Relaxed point defects in ScLa4Au2Bi (I4/mcm)

Each is one defect in a periodic cell, named by the atoms that it adds and removes. Nearby atoms may have rearranged, and its site needn't be the most stable one. Unless it was free, the lattice is the bulk crystal's, which may come from another functional.

One Bi vacancy (Au16Bi7La32Sc8, net moment 8.5 μB), relaxed in r2SCAN+rVV10:
63
Lattice="-8.3812 -8.3812 0 0 -16.7624 0 -16.7624 -16.7624 13.3805" pbc="T T T"
Au -5.352 -17.938 0.06
Sc -8.381 -16.762 0.124
Au -7.205 -13.733 0.06
Sc -4.191 -12.572 0.063
Au -1.176 -11.41 0.06
Au -3.029 -7.205 0.06
Sc -4.191 -4.191 0.063
La -9.713 -22.345 1.844
La -2.798 -18.094 1.844
La -7.05 -11.179 1.844
La -5.583 -7.05 1.844
La -7.038 -19.64 1.887
La -5.503 -15.42 1.887
La -9.724 -13.885 1.887
La -2.878 -9.724 1.887
Bi -8.381 -16.762 3.345
Bi -4.191 -12.572 3.345
Bi -4.191 -4.191 3.345
La -13.885 -26.486 4.803
La -11.179 -23.812 4.846
La -7.05 -22.345 4.846
La -9.724 -19.64 4.803
La -13.964 -18.094 4.846
La -11.259 -15.42 4.803
La -7.038 -13.885 4.803
La -9.713 -11.179 4.846
Au -15.587 -28.173 6.63
Au -13.733 -23.968 6.63
Sc -12.572 -20.953 6.628
Au -11.41 -17.938 6.63
Sc -8.381 -16.762 6.567
Au -9.557 -13.733 6.63
Sc -12.572 -12.572 6.628
Au -11.394 -26.305 6.709
Au -9.542 -22.131 6.709
Au -15.601 -19.775 6.709
Au -13.75 -15.601 6.709
Sc -16.762 -16.762 6.93
La -18.108 -27.965 8.526
La -13.941 -26.489 8.526
La -15.417 -22.322 8.526
La -11.203 -15.417 8.526
La -15.407 -30.637 8.552
La -11.269 -23.789 8.552
La -18.117 -19.651 8.552
La -13.874 -18.117 8.552
Bi -16.762 -25.144 10.035
Bi -12.572 -20.953 10.035
Bi -16.762 -16.762 10.035
Bi -12.572 -12.572 10.035
La -19.651 -34.88 11.518
La -22.322 -32.18 11.545
La -18.117 -30.637 11.518
La -15.417 -27.965 11.545
La -19.584 -26.489 11.545
La -22.256 -23.789 11.518
La -18.108 -22.322 11.545
La -15.407 -19.651 11.518
Sc -16.762 -16.762 13.141
Au -23.983 -38.893 13.362
Au -19.775 -32.364 13.362
Au -22.131 -26.305 13.362
Au -17.923 -19.775 13.362
